Relaxed surfaces of Hf6NiTe2 (P-62m)

Miller indices refer to the conventional cell with roughly a = 7.6 Å, c = 3.7 Å. A slab's termination, or an adsorbate's site, needn't be the most stable one. Unless it was free, the lattice is the bulk crystal's, which may come from another functional.

A (10-10) slab (12 Hf, 2 Ni and 4 Te atoms), relaxed in r2SCAN:
18
Lattice="3.661 0 0 0 7.61 0 0 0 26.8998" pbc="T T F"
Hf 0 5.376 7.808
Te 1.831 0.109 7.864
Hf 1.831 2.994 8.559
Ni 0 3.714 10.115
Hf 0 0.669 10.186
Hf 1.831 5.634 10.176
Hf 1.831 2.862 11.699
Te 1.831 7.58 12.386
Hf 0 5.305 12.807
Hf 0 1.5 14.093
Te 1.831 3.775 14.514
Hf 1.831 6.667 15.2
Hf 1.831 1.829 16.724
Hf 0 4.474 16.713
Ni 0 7.519 16.785
Hf 1.831 6.799 18.341
Te 1.831 3.914 19.036
Hf 0 1.571 19.092

A (11-20) slab (18 Hf, 3 Ni and 6 Te atoms), relaxed in r2SCAN with the first 9 atoms held:
27
Lattice="3.661 0 0 0 13.1808 0 0 0 25.3169" pbc="T T F"
Hf 1.831 6.59 11.305
Hf 0 3.936 11.577
Hf 0 9.245 11.577
Hf 0 0 12.37
Te 1.831 2.197 13.11
Ni 0 6.59 13.11
Te 1.831 10.984 13.11
Hf 1.831 5.028 14.012
Hf 1.831 8.153 14.012
Hf 1.831 0 7.443
Hf 0 2.416 7.915
Hf 0 10.765 7.915
Hf 0 6.59 8.92
Te 1.831 4.374 9.165
Te 1.831 8.807 9.165
Ni 0 0 9.273
Hf 1.831 1.579 10.224
Hf 1.831 11.602 10.224
Hf 1.831 0 15.105
Hf 0 2.66 15.408
Hf 0 10.521 15.408
Hf 0 6.59 16.004
Ni 0 0 17.039
Te 1.831 4.462 17.024
Te 1.831 8.719 17.024
Hf 1.831 1.576 17.67
Hf 1.831 11.605 17.67

A (21-30) slab (30 Hf, 5 Ni and 10 Te atoms), relaxed in r2SCAN with the first 18 atoms held:
45
Lattice="3.661 0 0 0 20.1341 0 0 0 28.152" pbc="T T F"
Ni 0 1.438 11.998
Hf 0 10.946 12.482
Hf 0 14.961 12.517
Hf 1.831 3.143 12.588
Hf 1.831 8.288 12.717
Te 1.831 17.258 12.828
Hf 1.831 0.074 13.179
Hf 0 5.732 13.485
Te 1.831 12.943 13.658
Ni 0 8.629 14.489
Hf 0 2.017 15.008
Hf 0 18.137 14.973
Hf 1.831 10.334 15.079
Hf 1.831 15.479 15.207
Te 1.831 4.314 15.319
Hf 1.831 7.265 15.67
Hf 0 12.923 15.976
Te 1.831 0 16.149
Hf 1.831 14.109 7.709
Hf 0 16.597 7.797
Hf 0 11.782 8.604
Te 1.831 18.804 8.602
Ni 0 14.403 9.471
Hf 1.831 16.132 10.137
Hf 1.831 1.153 10.23
Hf 0 3.606 10.152
Te 1.831 10.073 10.187
Hf 0 7.849 10.373
Hf 1.831 13.013 10.712
Te 1.831 5.725 11.046
Hf 0 18.641 10.987
Ni 0 15.757 16.977
Hf 0 9.199 17.33
Hf 0 5.228 17.481
Hf 1.831 17.565 17.57
Hf 1.831 2.561 17.694
Te 1.831 11.509 17.905
Hf 1.831 14.514 18.21
Hf 0 0.011 18.493
Te 1.831 7.312 18.734
Ni 0 2.942 19.595
Hf 0 16.515 19.711
Hf 1.831 4.61 19.909
Te 1.831 18.742 20.443
Hf 1.831 1.54 20.513

A (11-21) slab (24 Hf, 4 Ni and 8 Te atoms), relaxed in r2SCAN with the first 18 atoms held:
36
Lattice="8.4448 0 0 -1.8417 8.2415 0 0 0 24.3014" pbc="T T F"
Te 5.81 0.224 10.138
Te -1.048 5.719 10.138
Hf 5.937 3.164 10.395
Hf 1.793 6.484 10.395
Hf 3.194 1.487 10.764
Hf 0.754 3.441 10.764
Hf 0.206 0.257 10.944
Ni 3.174 3.962 11.457
Hf 4.781 5.967 11.525
Te 7.397 2.205 12.776
Te 0.539 7.7 12.776
Hf 5.222 0.223 13.033
Hf -0.921 5.145 13.033
Hf 4.781 3.468 13.402
Hf 2.342 5.422 13.402
Hf 1.793 2.238 13.583
Ni 4.761 5.943 14.095
Hf 6.368 7.948 14.163
Te 5.818 3.726 7.326
Te 2.368 6.49 7.326
Hf 4.384 1.222 7.963
Hf 0.237 4.545 7.963
Hf 7.683 1.548 8.26
Hf -0.164 7.836 8.26
Hf 5.306 6.623 8.399
Ni 1.657 2.069 8.646
Hf 3.257 4.065 8.907
Hf 6.712 2.114 15.505
Hf 0.599 7.012 15.505
Te 3.933 1.357 15.841
Te 0.466 4.134 15.841
Hf 6.218 5.245 15.947
Hf 3.763 7.212 15.947
Hf 3.347 4.178 16.042
Hf 1.103 1.377 16.491
Ni 6.212 7.754 16.559
